Relaxed structures from a DFT study of these cases:
- tetraisopropoxohafnium adsorbed on amorphous Ta2O5 with 4.7 OH per nm²
- the reaction O-H* + Hf(OiPr)4 → O-Hf(OiPr)3* + iPrOH (Hf(OiPr)4 = tetraisopropoxohafnium) on amorphous Ta2O5 with 4.7 OH per nm²
- the reaction Hf(OiPr)4 → Hf(OiPr)3* + OiPr* (Hf(OiPr)4 = tetraisopropoxohafnium) on amorphous Ta2O5 with 4.7 OH per nm²

They can include metastable forms and reference structures, such as a clean host or a free molecule. Learned potentials proposed many of the starting structures, and made any amorphous part.

A slab (C12H40HfO70Ta24), relaxed in r2SCAN+rVV10 with the first 49 atoms held:
147
Lattice="11.1278 0 0 -0.443 11.4116 0 0 0 35" pbc="T T F"
H 3.724 9.519 6
H 2.882 7.387 6.176
O 2.842 9.295 6.318
O 2.924 6.495 6.567
H 0.595 9.244 6.573
H 1.854 0.684 7.546
O 0.745 9.534 7.479
H 6.773 5.905 7.679
O 9.882 7.999 7.74
O 7.698 6.181 7.752
O 4.599 10.292 7.785
O 2.536 0.328 8.125
O 4.84 5.154 8.054
Ta 2.679 9.712 8.248
Ta 3.183 6.081 8.387
O 7.596 0.341 8.471
O 9.711 10.951 8.577
H 5.228 4.592 8.747
O 1.61 5.16 8.701
O 10.525 2.332 8.774
O 10.202 5.142 8.752
Ta 9.133 6.652 8.841
O 3.209 7.957 8.753
Ta 5.841 0.005 9.033
O 1.934 2.64 8.963
Ta 10.502 9.309 9.037
O 4.866 1.625 9.154
Ta 9.224 1.087 9.33
Ta 0.372 3.85 9.551
O 7.918 2.576 9.663
O 1.227 9.526 9.707
Ta 3.028 1.444 9.814
O 8.508 8.423 9.819
O 3.427 10.754 9.916
O -0.254 7.551 10.128
O 3.652 5.792 10.381
O 8.093 5.994 10.474
O 5.946 4.169 10.618
O 5.814 10.594 10.649
Ta 7.89 4.029 10.814
O 9.86 3.814 10.904
O 9.649 0.663 11.041
O 5.704 8.032 10.97
O 10.435 9.963 11.014
O 1.763 1.004 11.234
O 3.557 2.826 11.165
O 1.224 3.877 11.188
Ta 7.494 7.897 11.373
O 2.809 8.551 11.393
Ta 4.337 4.608 11.532
Ta 0.814 8.404 11.567
Ta 4.38 9.518 11.599
Ta -0.207 11.403 12.219
O 1.245 6.685 12.312
O 7.728 9.46 12.375
O 3.778 11.215 12.51
O -0.057 2.035 12.586
O 7.998 3.513 12.563
Ta 1.936 2.708 12.708
O 1.023 9.999 12.703
O 5.377 5.568 12.831
O 2.948 4.558 12.93
O 10.346 8.101 12.94
Ta 10.027 3.636 12.991
O 7.743 6.864 13.02
O 9.859 5.463 13.213
O 4.882 9.026 13.332
O 3.561 2.302 13.722
O 9.706 11.116 13.692
O 1.639 0.867 13.771
O 0.783 3.938 13.802
Ta 1.822 5.846 13.959
Ta 3.494 0.394 14.078
O 2.987 7.327 14.133
Ta 8.131 10.23 14.088
O 7.113 0.002 14.24
Ta 6.525 5.954 14.255
Ta 9.715 7.078 14.334
O 9.263 3.172 14.707
O 8.433 8.555 14.845
O 0.318 6.519 14.911
O 6.424 4.175 14.989
O 2.957 10.105 15.043
Ta 4.029 8.55 15.102
O 5.55 7.102 15.231
H 0.211 9.302 15.171
O 8.272 5.87 15.385
O 4.838 0.803 15.491
H 3.289 4.417 15.563
O 2.658 5.142 15.632
Ta 7.974 3.678 15.982
Ta 6.517 0.292 16.109
H 0.015 4.163 16.117
O 5.536 9.63 16.069
C 0.11 9.521 16.238
O 8.001 10.766 16.168
H 10.405 10.212 16.381
O 7.389 1.98 16.458
H 6.171 9.012 16.491
H 1.03 10.027 16.53
H 10.335 1.852 16.58
O 9.926 7.511 16.641
H 3.147 6.853 16.719
O 3.383 7.797 16.757
H 8.219 10.063 16.792
H 0.827 7.636 16.926
C 10.807 3.909 17.124
C -0.047 8.273 17.081
O 9.408 4.335 17.231
H 0.813 2.097 17.258
C 10.896 2.409 17.333
H 6.133 5.015 17.407
O 7.063 4.802 17.535
Hf 8.478 6.435 17.582
O 7.062 7.813 17.775
H 1.565 4.445 17.949
O 6.225 0.064 17.989
H 0.383 5.742 18.023
C 0.513 4.665 18.132
H 10.525 2.137 18.325
H 5.352 8.742 18.387
H 5.424 10.72 18.457
C -0.16 8.626 18.551
H 4.944 6.399 18.719
H 10.067 9.218 18.743
C 6.172 8.166 18.839
H 0.708 9.222 18.837
H 0.258 4.369 19.15
H -0.193 7.741 19.185
O 8.994 6.294 19.413
H 7.339 9.906 19.375
C 5.534 6.937 19.464
H 9.123 3.709 19.873
H 6.293 6.27 19.879
C 6.913 9.021 19.853
H 4.855 7.233 20.266
H 7.723 8.444 20.299
C 9.422 5.71 20.626
H 10.519 5.656 20.594
H 6.242 9.354 20.649
C 8.854 4.307 20.744
H 7.763 4.347 20.799
H 9.228 3.814 21.643
H 9.432 7.596 21.682
C 9.026 6.59 21.799
H 7.939 6.659 21.878
H 9.412 6.17 22.73

A slab (C12H40HfO70Ta24), relaxed in r2SCAN+rVV10 with the first 49 atoms held:
147
Lattice="11.1278 0 0 -0.443 11.4116 0 0 0 35" pbc="T T F"
H 3.724 9.519 6
H 2.882 7.387 6.176
O 2.842 9.295 6.318
O 2.924 6.495 6.567
H 0.595 9.244 6.573
H 1.854 0.684 7.546
O 0.745 9.534 7.479
H 6.773 5.905 7.679
O 9.882 7.999 7.74
O 7.698 6.181 7.752
O 4.599 10.292 7.785
O 2.536 0.328 8.125
O 4.84 5.154 8.054
Ta 2.679 9.712 8.248
Ta 3.183 6.081 8.387
O 7.596 0.341 8.471
O 9.711 10.951 8.577
H 5.228 4.592 8.747
O 1.61 5.16 8.701
O 10.525 2.332 8.774
O 10.202 5.142 8.752
Ta 9.133 6.652 8.841
O 3.209 7.957 8.753
Ta 5.841 0.005 9.033
O 1.934 2.64 8.963
Ta 10.502 9.309 9.037
O 4.866 1.625 9.154
Ta 9.224 1.087 9.33
Ta 0.372 3.85 9.551
O 7.918 2.576 9.663
O 1.227 9.526 9.707
Ta 3.028 1.444 9.814
O 8.508 8.423 9.819
O 3.427 10.754 9.916
O -0.254 7.551 10.128
O 3.652 5.792 10.381
O 8.093 5.994 10.474
O 5.946 4.169 10.618
O 5.814 10.594 10.649
Ta 7.89 4.029 10.814
O 9.86 3.814 10.904
O 9.649 0.663 11.041
O 5.704 8.032 10.97
O 10.435 9.963 11.014
O 1.763 1.004 11.234
O 3.557 2.826 11.165
O 1.224 3.877 11.188
Ta 7.494 7.897 11.373
O 2.809 8.551 11.393
Ta 4.33 4.61 11.549
Ta 0.814 8.42 11.547
Ta 4.375 9.521 11.605
Ta -0.197 11.401 12.213
O 1.229 6.735 12.39
O 7.722 9.402 12.472
O 3.779 11.225 12.511
O -0.047 2.022 12.57
O 7.985 3.491 12.567
Ta 1.934 2.727 12.719
O 1.007 9.982 12.713
O 10.246 8.092 12.757
O 5.378 5.517 12.878
Ta 10.007 3.57 12.994
O 2.916 4.616 12.957
O 9.925 5.419 13.013
O 7.709 6.831 13.005
O 4.834 9.018 13.34
O 3.557 2.329 13.718
O 9.729 11.097 13.7
O 1.651 0.874 13.758
O 0.769 3.926 13.824
Ta 1.739 5.842 14.018
Ta 3.508 0.411 14.084
Ta 9.654 7 14.101
O 2.961 7.277 14.242
Ta 8.22 10.155 14.167
O 6.749 11.328 14.243
Ta 6.498 5.947 14.319
O 9.322 3.167 14.72
O 0.15 6.579 14.964
O 8.671 8.482 14.977
O 2.925 10.125 15.043
Ta 4.005 8.57 15.129
O 6.337 4.257 15.212
O 8.319 5.731 15.201
O 5.622 7.22 15.248
O 4.886 0.839 15.448
H 3.046 4.428 15.813
O 2.435 5.169 15.751
Ta 8.046 3.82 15.985
Ta 6.58 0.371 16.066
O 5.459 9.72 16.108
O 8.037 10.753 16.18
O 7.446 2.038 16.302
H 6.083 9.132 16.553
H 10.508 4.558 16.675
H 3.117 6.925 16.822
O 3.43 7.845 16.811
H 8.401 10.258 16.92
O 9.692 4.303 17.123
H 10.516 8.336 17.088
H 5.225 5.772 17.351
H 1.005 6.517 17.543
H 0.983 8.984 17.495
H 5.667 3.307 17.569
O 7.411 4.36 17.852
H 8.132 8.092 17.917
C 0.125 8.436 17.888
O 6.341 0.17 17.97
C 6.054 4.016 18.305
C 5.191 5.258 18.313
H 6.409 7.987 18.343
H 9.964 1.741 18.444
C 0.557 7.066 18.383
H 5.424 10.848 18.37
H 4.153 4.976 18.509
C 7.383 8.37 18.667
H -0.32 9.006 18.709
H 7.331 9.462 18.728
O 10.557 6.335 18.821
Hf 9.079 5.145 19.028
H 0.776 3.296 19.063
H 5.519 5.943 19.094
H 2.454 7.694 19.191
C 9.886 1.45 19.496
C 1.563 7.157 19.518
H 10.497 0.557 19.65
H 6.772 2.447 19.594
H 8.845 1.198 19.705
C 6.145 3.336 19.652
H 1.855 6.158 19.848
O 7.878 6.384 19.944
H 5.146 3.028 19.965
C 7.742 7.785 20.031
C 0.675 2.973 20.104
O 9.514 3.708 20.223
H 1.345 2.126 20.265
H 8.711 8.207 20.338
C 10.361 2.585 20.392
H 6.543 4.018 20.408
H 1.119 7.683 20.367
H 0.986 3.794 20.752
H 5.719 7.747 20.777
C 6.697 8.133 21.077
H 6.618 9.215 21.204
H 10.277 2.273 21.441
H 6.96 7.688 22.037

A slab (C12H40HfO70Ta24), relaxed in r2SCAN+rVV10 with the first 49 atoms held:
147
Lattice="11.1278 0 0 -0.443 11.4116 0 0 0 35" pbc="T T F"
H 3.724 9.519 6
H 2.882 7.387 6.176
O 2.842 9.295 6.318
O 2.924 6.495 6.567
H 0.595 9.244 6.573
H 1.854 0.684 7.546
O 0.745 9.534 7.479
H 6.773 5.905 7.679
O 9.882 7.999 7.74
O 7.698 6.181 7.752
O 4.599 10.292 7.785
O 2.536 0.328 8.125
O 4.84 5.154 8.054
Ta 2.679 9.712 8.248
Ta 3.183 6.081 8.387
O 7.596 0.341 8.471
O 9.711 10.951 8.577
H 5.228 4.592 8.747
O 1.61 5.16 8.701
O 10.525 2.332 8.774
O 10.202 5.142 8.752
Ta 9.133 6.652 8.841
O 3.209 7.957 8.753
Ta 5.841 0.005 9.033
O 1.934 2.64 8.963
Ta 10.502 9.309 9.037
O 4.866 1.625 9.154
Ta 9.224 1.087 9.33
Ta 0.372 3.85 9.551
O 7.918 2.576 9.663
O 1.227 9.526 9.707
Ta 3.028 1.444 9.814
O 8.508 8.423 9.819
O 3.427 10.754 9.916
O -0.254 7.551 10.128
O 3.652 5.792 10.381
O 8.093 5.994 10.474
O 5.946 4.169 10.618
O 5.814 10.594 10.649
Ta 7.89 4.029 10.814
O 9.86 3.814 10.904
O 9.649 0.663 11.041
O 5.704 8.032 10.97
O 10.435 9.963 11.014
O 1.763 1.004 11.234
O 3.557 2.826 11.165
O 1.224 3.877 11.188
Ta 7.494 7.897 11.373
O 2.809 8.551 11.393
Ta 0.817 8.46 11.533
Ta 4.335 4.612 11.554
Ta 4.382 9.508 11.621
Ta 0.23 0.013 12.212
O 1.272 6.753 12.407
O -0.05 2.037 12.548
O 7.726 9.414 12.457
O 3.772 11.204 12.513
O 7.998 3.53 12.589
Ta 1.948 2.714 12.712
O 1.017 10.007 12.697
O 10.282 8.096 12.751
O 5.386 5.489 12.902
Ta 10.028 3.595 12.986
O 2.927 4.594 12.961
O 9.99 5.441 12.975
O 7.717 6.843 12.996
O 4.783 8.973 13.349
O 3.556 2.279 13.685
O 9.727 11.107 13.7
O 1.607 0.878 13.759
O 0.791 3.915 13.835
Ta 1.694 5.826 13.964
Ta 3.461 0.362 14.076
Ta 9.65 7.011 14.09
Ta 8.203 10.176 14.152
O 6.75 11.363 14.199
Ta 6.481 5.962 14.359
O 3.012 7.09 14.403
O 9.418 3.148 14.731
O 0.155 6.581 14.949
O 8.671 8.497 14.961
O 2.854 10.056 15.007
O 8.35 5.705 15.112
Ta 3.98 8.544 15.193
O 5.633 7.264 15.277
O 4.812 0.774 15.431
O 6.251 4.445 15.449
O 2.375 4.952 15.835
H 0.02 1.881 15.872
Ta 8.083 3.811 15.916
H 3.326 5.119 15.9
Ta 6.541 0.386 16.027
O 5.499 9.72 15.999
O 7.309 2.067 16.219
H 2.446 2.352 16.176
O 8.022 10.797 16.153
H 6.122 9.118 16.424
H 2.038 0.697 16.695
H 0.469 8.622 16.718
C 1.894 1.759 16.911
C 0.414 2.074 16.872
O 3.498 8.043 16.928
H 8.373 10.328 16.914
O 0.253 3.511 17.106
H 9.819 6.943 17.22
H 10.414 3.731 17.298
H 5.168 3.85 17.527
O 8.861 4.131 17.469
H 3.532 7.213 17.487
H 6.04 6.315 17.624
H 10.226 9.373 17.553
C -0.083 8.657 17.658
H 10.896 0.242 17.758
O 6.33 0.125 17.922
C 10.757 1.313 17.919
H 9.691 1.537 17.861
H 2.308 1.941 17.907
Hf 1.672 4.964 17.873
C 10.495 7.288 18.014
O 0.436 6.367 18.079
O 3.484 5.78 18.197
H 5.44 10.778 18.304
H 0.59 9.012 18.441
C 4.998 3.94 18.604
C 5.775 6.335 18.684
H -0.008 1.567 18.916
H 4.2 3.253 18.892
H 5.493 7.356 18.95
C 4.628 5.374 18.951
H 5.912 3.632 19.118
H 6.654 6.051 19.264
C 9.739 7.27 19.329
H 8.876 7.939 19.283
O 1.774 3.929 19.503
H 9.381 6.261 19.537
H 4.364 5.429 20.017
H 10.388 7.596 20.145
H 1.449 1.724 20.935
C 1.964 3.821 20.894
H 3.031 3.62 21.076
H 0.09 2.821 21.241
H 2.171 5.956 21.153
C 1.153 2.652 21.427
H 0.528 5.342 21.396
C 1.587 5.131 21.567
H 1.303 2.534 22.502
H 1.764 5.086 22.643

A slab (C12H40HfO70Ta24), relaxed in r2SCAN+rVV10 with the first 49 atoms held:
147
Lattice="11.1278 0 0 -0.443 11.4116 0 0 0 35" pbc="T T F"
H 3.724 9.519 6
H 2.882 7.387 6.176
O 2.842 9.295 6.318
O 2.924 6.495 6.567
H 0.595 9.244 6.573
H 1.854 0.684 7.546
O 0.745 9.534 7.479
H 6.773 5.905 7.679
O 9.882 7.999 7.74
O 7.698 6.181 7.752
O 4.599 10.292 7.785
O 2.536 0.328 8.125
O 4.84 5.154 8.054
Ta 2.679 9.712 8.248
Ta 3.183 6.081 8.387
O 7.596 0.341 8.471
O 9.711 10.951 8.577
H 5.228 4.592 8.747
O 1.61 5.16 8.701
O 10.525 2.332 8.774
O 10.202 5.142 8.752
Ta 9.133 6.652 8.841
O 3.209 7.957 8.753
Ta 5.841 0.005 9.033
O 1.934 2.64 8.963
Ta 10.502 9.309 9.037
O 4.866 1.625 9.154
Ta 9.224 1.087 9.33
Ta 0.372 3.85 9.551
O 7.918 2.576 9.663
O 1.227 9.526 9.707
Ta 3.028 1.444 9.814
O 8.508 8.423 9.819
O 3.427 10.754 9.916
O -0.254 7.551 10.128
O 3.652 5.792 10.381
O 8.093 5.994 10.474
O 5.946 4.169 10.618
O 5.814 10.594 10.649
Ta 7.89 4.029 10.814
O 9.86 3.814 10.904
O 9.649 0.663 11.041
O 5.704 8.032 10.97
O 10.435 9.963 11.014
O 1.763 1.004 11.234
O 3.557 2.826 11.165
O 1.224 3.877 11.188
Ta 7.494 7.897 11.373
O 2.809 8.551 11.393
Ta 4.338 4.61 11.532
Ta 0.813 8.403 11.567
Ta 4.381 9.517 11.601
Ta -0.207 11.404 12.215
O 1.245 6.68 12.306
O 7.723 9.462 12.376
O 3.769 11.212 12.507
O -0.06 2.037 12.583
O 7.995 3.513 12.562
Ta 1.935 2.705 12.708
O 1.028 10.001 12.697
O 5.374 5.58 12.826
O 2.953 4.548 12.934
O 10.352 8.099 12.938
Ta 10.021 3.633 12.994
O 7.746 6.862 13.015
O 9.86 5.46 13.216
O 4.887 9.037 13.338
O 3.553 2.284 13.726
O 9.719 11.109 13.698
O 1.622 0.864 13.77
O 0.782 3.935 13.803
Ta 1.817 5.838 13.951
Ta 3.471 0.373 14.074
O 3.001 7.311 14.108
Ta 8.14 10.236 14.085
O 7.159 0.062 14.239
Ta 6.524 5.96 14.252
Ta 9.716 7.078 14.335
O 9.251 3.17 14.706
O 8.44 8.554 14.834
O 0.325 6.524 14.907
O 6.409 4.18 14.979
O 2.931 10.081 15.03
Ta 4.014 8.533 15.099
O 5.558 7.116 15.231
H 0.205 9.304 15.182
O 8.265 5.872 15.381
O 4.813 0.765 15.497
H 3.293 4.432 15.563
O 2.651 5.147 15.634
Ta 7.952 3.665 15.977
Ta 6.496 0.252 16.095
H -0.015 4.153 16.115
O 5.502 9.645 16.098
O 7.981 10.721 16.168
C 0.099 9.514 16.251
O 7.368 1.968 16.441
H 10.388 10.197 16.397
H 6.123 9.028 16.546
H 10.309 1.837 16.569
O 9.923 7.496 16.634
H 1.015 10.024 16.551
H 3.133 6.817 16.692
O 3.365 7.763 16.736
H 8.163 9.985 16.766
H 0.823 7.627 16.928
C 10.779 3.893 17.121
C -0.054 8.26 17.084
H 0.792 2.083 17.234
O 9.38 4.314 17.231
C 10.875 2.391 17.32
H 6.105 5.03 17.384
O 7.033 4.812 17.52
Hf 8.449 6.449 17.569
O 7.083 7.875 17.763
H 1.538 4.429 17.941
O 6.307 0.08 18.012
H 0.353 5.722 18.029
C 0.486 4.645 18.13
H 10.517 2.112 18.315
H 5.47 8.94 18.452
C -0.174 8.605 18.555
H 6.738 0.648 18.652
H 10.055 9.199 18.745
H 4.928 6.588 18.75
H 0.695 9.198 18.847
C 6.244 8.286 18.863
H 0.236 4.341 19.148
H -0.211 7.717 19.185
O 8.963 6.28 19.399
H 7.524 9.941 19.351
C 5.56 7.084 19.489
H 9.045 3.687 19.813
H 6.292 6.374 19.881
C 7.071 9.085 19.852
H 4.915 7.404 20.31
H 7.859 8.466 20.28
H 10.467 5.592 20.579
C 9.372 5.668 20.603
H 7.686 4.335 20.738
C 8.776 4.273 20.693
H 6.438 9.463 20.659
H 9.133 3.758 21.587
H 9.421 7.528 21.705
C 8.985 6.532 21.792
H 7.9 6.631 21.859
H 9.347 6.078 22.717

A slab (C12H40HfO70Ta24), relaxed in r2SCAN+rVV10 with the first 49 atoms held:
147
Lattice="11.1278 0 0 -0.443 11.4116 0 0 0 35" pbc="T T F"
H 3.724 9.519 6
H 2.882 7.387 6.176
O 2.842 9.295 6.318
O 2.924 6.495 6.567
H 0.595 9.244 6.573
H 1.854 0.684 7.546
O 0.745 9.534 7.479
H 6.773 5.905 7.679
O 9.882 7.999 7.74
O 7.698 6.181 7.752
O 4.599 10.292 7.785
O 2.536 0.328 8.125
O 4.84 5.154 8.054
Ta 2.679 9.712 8.248
Ta 3.183 6.081 8.387
O 7.596 0.341 8.471
O 9.711 10.951 8.577
H 5.228 4.592 8.747
O 1.61 5.16 8.701
O 10.525 2.332 8.774
O 10.202 5.142 8.752
Ta 9.133 6.652 8.841
O 3.209 7.957 8.753
Ta 5.841 0.005 9.033
O 1.934 2.64 8.963
Ta 10.502 9.309 9.037
O 4.866 1.625 9.154
Ta 9.224 1.087 9.33
Ta 0.372 3.85 9.551
O 7.918 2.576 9.663
O 1.227 9.526 9.707
Ta 3.028 1.444 9.814
O 8.508 8.423 9.819
O 3.427 10.754 9.916
O -0.254 7.551 10.128
O 3.652 5.792 10.381
O 8.093 5.994 10.474
O 5.946 4.169 10.618
O 5.814 10.594 10.649
Ta 7.89 4.029 10.814
O 9.86 3.814 10.904
O 9.649 0.663 11.041
O 5.704 8.032 10.97
O 10.435 9.963 11.014
O 1.763 1.004 11.234
O 3.557 2.826 11.165
O 1.224 3.877 11.188
Ta 7.494 7.897 11.373
O 2.809 8.551 11.393
Ta 0.817 8.461 11.535
Ta 4.333 4.612 11.557
Ta 4.382 9.512 11.613
Ta 0.232 0.012 12.212
O 1.263 6.768 12.43
O 7.728 9.418 12.445
O 3.775 11.214 12.499
O -0.045 2.037 12.552
O 8.003 3.529 12.59
Ta 1.954 2.716 12.716
O 10.269 8.1 12.747
O 1.014 10.007 12.7
O 5.389 5.476 12.909
Ta 10.034 3.596 12.979
O 2.926 4.602 12.976
O 9.99 5.443 12.966
O 7.706 6.836 12.995
O 4.799 8.988 13.335
O 3.561 2.285 13.687
O 9.731 11.11 13.704
O 1.616 0.878 13.761
O 0.795 3.92 13.838
Ta 1.697 5.837 13.988
Ta 3.472 0.358 14.071
Ta 9.642 7.008 14.08
Ta 8.205 10.169 14.142
O 6.741 11.339 14.2
Ta 6.485 5.945 14.366
O 3.048 7.085 14.374
O 9.43 3.141 14.728
O 8.648 8.485 14.945
O 0.136 6.59 14.956
O 2.88 10.048 14.967
O 8.353 5.686 15.109
Ta 4.013 8.528 15.181
O 5.652 7.254 15.292
O 4.82 0.764 15.436
O 6.254 4.422 15.453
H 0.26 2.128 15.708
Ta 8.086 3.788 15.908
O 2.232 5.1 15.928
Ta 6.544 0.362 16.031
H 3.194 5.08 16.023
O 5.505 9.692 16.029
O 8.019 10.758 16.148
O 7.33 2.037 16.198
H 2.62 2.529 16.304
H 6.17 9.093 16.387
H 2.215 0.831 16.658
C 0.534 2.136 16.763
C 2.011 1.871 16.927
O 3.431 8.073 16.891
H 10.464 8.699 16.884
H 8.383 10.268 16.89
H 10.977 0.151 17.115
O 0.251 3.487 17.261
H 2.586 7.718 17.302
H 10.389 3.626 17.41
C 10.817 1.147 17.535
H 9.753 1.378 17.459
H 5.105 3.268 17.533
O 8.855 4.08 17.474
H 5.344 5.839 17.608
H 1.459 9.805 17.727
H 9.774 7.313 17.751
O 6.344 0.116 17.929
O 1.284 7.125 17.876
C 10.294 8.267 17.873
H 2.318 1.993 17.969
Hf 1.438 5.145 17.979
H 5.485 10.755 18.319
H 9.648 8.936 18.452
H -0.024 1.135 18.589
C 5.103 3.283 18.626
O 3.156 4.669 18.618
C 0.493 8.077 18.589
C 5.272 5.796 18.697
C 1.255 9.386 18.716
H 4.55 2.412 18.98
H 6.135 3.193 18.971
H 4.788 6.713 19.039
C 4.478 4.574 19.123
H 6.284 5.752 19.108
H 2.208 9.234 19.224
H 0.667 10.107 19.287
O 0.305 5.082 19.528
H 8.791 5.383 19.549
H 0.306 7.667 19.589
H 9.675 3.035 19.758
H 4.407 4.55 20.218
C 9.3 5.638 20.48
H 9.533 6.704 20.477
C 10.248 3.317 20.643
C 10.566 4.804 20.603
H 0.042 2.732 20.674
H 8.628 5.437 21.318
H 9.657 3.076 21.529
H -0.034 5.081 21.527

A slab (C12H40HfO70Ta24), relaxed in r2SCAN+rVV10 with the first 49 atoms held:
147
Lattice="11.1278 0 0 -0.443 11.4116 0 0 0 35" pbc="T T F"
H 3.724 9.519 6
H 2.882 7.387 6.176
O 2.842 9.295 6.318
O 2.924 6.495 6.567
H 0.595 9.244 6.573
H 1.854 0.684 7.546
O 0.745 9.534 7.479
H 6.773 5.905 7.679
O 9.882 7.999 7.74
O 7.698 6.181 7.752
O 4.599 10.292 7.785
O 2.536 0.328 8.125
O 4.84 5.154 8.054
Ta 2.679 9.712 8.248
Ta 3.183 6.081 8.387
O 7.596 0.341 8.471
O 9.711 10.951 8.577
H 5.228 4.592 8.747
O 1.61 5.16 8.701
O 10.525 2.332 8.774
O 10.202 5.142 8.752
Ta 9.133 6.652 8.841
O 3.209 7.957 8.753
Ta 5.841 0.005 9.033
O 1.934 2.64 8.963
Ta 10.502 9.309 9.037
O 4.866 1.625 9.154
Ta 9.224 1.087 9.33
Ta 0.372 3.85 9.551
O 7.918 2.576 9.663
O 1.227 9.526 9.707
Ta 3.028 1.444 9.814
O 8.508 8.423 9.819
O 3.427 10.754 9.916
O -0.254 7.551 10.128
O 3.652 5.792 10.381
O 8.093 5.994 10.474
O 5.946 4.169 10.618
O 5.814 10.594 10.649
Ta 7.89 4.029 10.814
O 9.86 3.814 10.904
O 9.649 0.663 11.041
O 5.704 8.032 10.97
O 10.435 9.963 11.014
O 1.763 1.004 11.234
O 3.557 2.826 11.165
O 1.224 3.877 11.188
Ta 7.494 7.897 11.373
O 2.809 8.551 11.393
Ta 4.337 4.603 11.549
Ta 0.815 8.478 11.537
Ta 4.387 9.511 11.61
Ta 0.22 0.02 12.217
O 7.714 9.417 12.432
O 1.238 6.805 12.497
O 3.782 11.192 12.517
O -0.057 2.035 12.564
O 7.975 3.548 12.584
Ta 1.935 2.708 12.718
O 1.008 10.007 12.708
O 10.258 8.109 12.758
O 5.399 5.451 12.902
Ta 9.994 3.581 13.028
O 2.924 4.622 12.997
O 9.974 5.438 13.034
O 7.718 6.811 13.005
O 4.849 8.957 13.318
O 3.545 2.273 13.668
O 9.702 11.095 13.673
O 1.609 0.863 13.771
O 0.788 3.919 13.836
Ta 1.715 5.818 13.994
Ta 3.469 0.343 14.084
Ta 9.579 7.041 14.074
Ta 8.151 10.21 14.133
O 6.707 11.407 14.146
Ta 6.535 5.857 14.35
O 3.045 7.068 14.438
O 9.344 3.121 14.711
O 8.561 8.509 14.912
O 0.052 6.612 15.048
O 2.959 10.008 14.956
O 8.377 5.713 15.23
Ta 4.113 8.494 15.167
O 6.423 4.249 15.314
O 5.667 7.129 15.284
O 4.812 0.8 15.429
H 0.401 9.521 15.475
H 0.624 2.544 15.835
O 5.653 9.693 15.896
Ta 6.566 0.429 15.993
O 1.877 5.26 15.999
Ta 8.166 3.85 16.11
O 8.083 10.922 16.09
O 7.402 2.064 16.222
H 2.737 5.149 16.416
C 0.002 9.741 16.469
H -0.186 10.816 16.518
H 6.119 9.193 16.578
H 10.189 9.205 16.596
C 0.602 2.484 16.921
H 8.441 10.463 16.856
O 10.075 4.297 16.977
O 3.685 8.096 16.953
H 9.63 2.272 17.058
H 0.764 1.448 17.225
Hf 0.246 6.148 17.23
H 2.716 7.915 17.233
H 7.839 8.638 17.183
H 1.408 3.094 17.33
O 1.242 7.899 17.408
H 1.929 9.815 17.385
C 10.4 2.969 17.462
C 0.974 9.296 17.542
O 9.707 6.972 17.81
O 6.331 0.079 17.867
O 7.584 4.203 17.898
H 7.767 6.404 18.049
H 3.783 5.705 18.224
H 5.421 10.741 18.243
H 3.352 3.967 18.255
C 7.895 8.49 18.264
C 8.484 7.106 18.485
H 8.164 4.472 18.613
H 6.892 8.549 18.697
H 8.51 9.276 18.713
O 1.131 5.376 18.759
C 3.489 4.865 18.864
C 0.482 9.6 18.947
C 10.325 2.876 18.979
H 10.693 9.044 19.149
H 0.281 10.669 19.06
H 10.64 1.878 19.295
H 9.311 3.022 19.352
H -0.136 3.612 19.426
H 4.319 4.669 19.546
C 2.221 5.207 19.636
H 1.227 9.31 19.689
H 2.681 7.3 19.824
C 8.67 6.78 19.959
H 9.125 5.792 20.081
H 1.978 4.366 20.304
H 9.342 7.503 20.427
C 2.405 6.464 20.472
H 7.715 6.795 20.49
H 1.478 6.718 20.989
H 3.193 6.321 21.214
